Relaxed structures: ZrGe2O6

In ZrGe2O6, every Ge atom was replaced by Si or Sn. Each began in the structure of ZrGe2O6, and the atoms and the lattice relaxed within its symmetry.

ZrGe2O6 (P-31m), relaxed in OFR2 (VASP):
{"group": "P-31m", "cell": {"a": 4.884, "c": 4.568}, "sites": [["Ge", "2d", "1/3", "2/3", 0.5], ["O", "6k", 0, 0.352, 0.2714], ["Zr", "1a", 0, 0, 0]]}

ZrSi2O6 (P-31m), relaxed in PBEsol (our DFT code):
{"group": "P-31m", "cell": {"a": 4.646, "c": 4.539}, "sites": [["O", "6k", 0, 0.3615, 0.2836], ["Si", "2d", "1/3", "2/3", 0.5], ["Zr", "1a", 0, 0, 0]]}

ZrSi2O6 (P-31m), relaxed in OFR2 (VASP):
{"group": "P-31m", "cell": {"a": 4.654, "c": 4.538}, "sites": [["O", "6k", 0, 0.3617, 0.2832], ["Si", "2d", "1/3", "2/3", 0.5], ["Zr", "1a", 0, 0, 0]]}

ZrSn2O6 (P-31m), relaxed in OFR2 (VASP):
{"group": "P-31m", "cell": {"a": 5.276, "c": 4.563}, "sites": [["O", "6k", 0, 0.3351, 0.2572], ["Sn", "2d", "1/3", "2/3", 0.5], ["Zr", "1a", 0, 0, 0]]}

ZrSi2O6 (P-31m), held on the lattice of ZrGe2O6, relaxed in r2SCAN (our DFT code):
{"group": "P-31m", "cell": {"a": 4.871, "c": 4.579}, "sites": [["O", "6k", 0, 0.3625, 0.2873], ["Si", "2d", "1/3", "2/3", 0.5], ["Zr", "1a", 0, 0, 0]]}

ZrSi2O6 (P-31m), held on the lattice of ZrGe2O6, relaxed in PBEsol (our DFT code):
{"group": "P-31m", "cell": {"a": 4.879, "c": 4.57}, "sites": [["O", "6k", 0, 0.3613, 0.2859], ["Si", "2d", "1/3", "2/3", 0.5], ["Zr", "1a", 0, 0, 0]]}

ZrSi2O6 (P-31m), held on the lattice of ZrGe2O6, relaxed in OFR2 (VASP):
{"group": "P-31m", "cell": {"a": 4.884, "c": 4.568}, "sites": [["O", "6k", 0, 0.3615, 0.2855], ["Si", "2d", "1/3", "2/3", 0.5], ["Zr", "1a", 0, 0, 0]]}
